Relaxed point defects in Ti3ON3 (I-43m)

Each is one defect in a periodic cell, named by the atoms that it adds and removes. Nearby atoms may have rearranged, and its site needn't be the most stable one. Unless it was free, the lattice is the bulk crystal's, which may come from another functional.

One Ti vacancy (N24O8Ti23), relaxed in r2SCAN:
55
Lattice="0 0 -8.4173 0 8.4173 0 8.4173 8.4173 -8.4173" pbc="T T T"
O 7.29 7.289 -15.66
Ti 7.381 13.715 -15.714
Ti 8.412 8.412 -14.667
Ti 5.256 9.477 -13.671
Ti 7.347 11.567 -13.67
N 7.45 13.571 -13.688
N 7.3 9.523 -13.621
Ti 5.289 7.337 -11.715
Ti 7.338 13.706 -11.715
N 7.386 7.386 -11.617
N 5.25 9.35 -11.617
Ti 7.44 9.384 -11.612
N 7.473 11.573 -11.617
O 5.432 5.432 -11.42
O 7.177 9.647 -9.672
Ti 3.166 3.166 -9.526
Ti 5.24 5.24 -9.526
Ti 3.119 7.431 -9.465
N 5.147 7.382 -9.458
N 3.26 9.441 -9.458
Ti 5.288 9.392 -9.465
Ti 7.431 11.535 -9.465
N 7.383 13.563 -9.458
N 3.18 5.226 -9.371
N 5.227 11.597 -9.371
N 3.143 3.143 -7.459
N 5.263 5.263 -7.459
N 1.023 5.162 -7.385
N 3.244 7.384 -7.385
N 5.163 9.439 -7.385
N 7.384 11.661 -7.385
Ti 1.026 3.108 -7.297
Ti 3.185 5.221 -7.328
Ti 5.298 7.38 -7.296
Ti 3.109 9.443 -7.297
Ti 5.221 11.602 -7.328
O 1.117 1.117 -7.242
O 2.994 5.412 -5.443
O 5.413 11.411 -5.443
N 0.957 3.252 -5.27
Ti 1.06 5.256 -5.253
Ti 3.15 7.346 -5.253
N 5.154 7.449 -5.271
N 3.253 9.374 -5.27
N 1.107 7.3 -5.204
Ti 1.069 3.117 -3.298
Ti 3.118 9.485 -3.298
N 1.02 1.02 -3.2
N 0.933 5.249 -3.2
Ti 0.967 7.439 -3.195
N 3.157 7.473 -3.2
O 2.974 2.974 -3.003
O 1.23 7.176 -1.254
N 1.024 3.26 -1.04
Ti 0.975 5.287 -1.048

One N vacancy (N23O8Ti24), relaxed in r2SCAN:
55
Lattice="0 0 -8.4173 0 8.4173 0 8.4173 8.4173 -8.4173" pbc="T T T"
N 7.38 11.669 -15.793
O 7.204 7.204 -15.618
O 5.434 11.414 -13.834
Ti 7.429 7.429 -13.727
N 5.248 7.457 -13.661
N 7.457 13.665 -13.661
N 7.425 9.464 -13.58
Ti 7.332 11.584 -13.625
N 7.37 7.37 -11.661
Ti 5.29 7.315 -11.63
N 5.273 9.388 -11.594
Ti 3.33 9.513 -11.589
N 7.483 11.552 -11.585
Ti 7.315 13.708 -11.63
Ti 7.249 9.442 -11.539
O 5.386 5.386 -11.41
O 7.231 9.624 -9.631
Ti 3.165 3.165 -9.478
Ti 5.222 5.222 -9.513
Ti 3.124 7.41 -9.459
N 5.162 7.368 -9.451
N 3.259 9.462 -9.465
Ti 7.41 11.542 -9.459
N 7.368 13.58 -9.451
N 3.164 5.248 -9.371
Ti 1.016 5.304 -9.384
Ti 5.304 9.433 -9.384
N 5.248 11.581 -9.371
N 3.174 3.174 -7.451
Ti 1.017 3.135 -7.357
N 1.036 5.195 -7.377
N 5.248 5.248 -7.449
N 3.251 7.38 -7.376
Ti 5.285 7.368 -7.391
Ti 3.135 9.434 -7.357
N 5.195 9.454 -7.377
Ti 7.368 13.702 -7.391
Ti 3.188 5.241 -7.334
Ti 5.241 11.605 -7.334
O 1.207 1.207 -7.222
O 2.996 5.434 -5.417
Ti 1.054 1.054 -5.338
N 0.975 3.158 -5.25
Ti 1.07 5.222 -5.29
N 3.158 9.393 -5.25
Ti 5.222 9.488 -5.29
Ti 3.167 7.332 -5.207
N 1.047 7.425 -5.163
Ti 1.095 3.33 -3.171
N 0.971 5.273 -3.177
N 3.135 7.483 -3.168
Ti 1.025 7.249 -3.122
O 2.947 2.947 -2.996
O 1.207 7.231 -1.214
N 1.044 3.259 -1.047
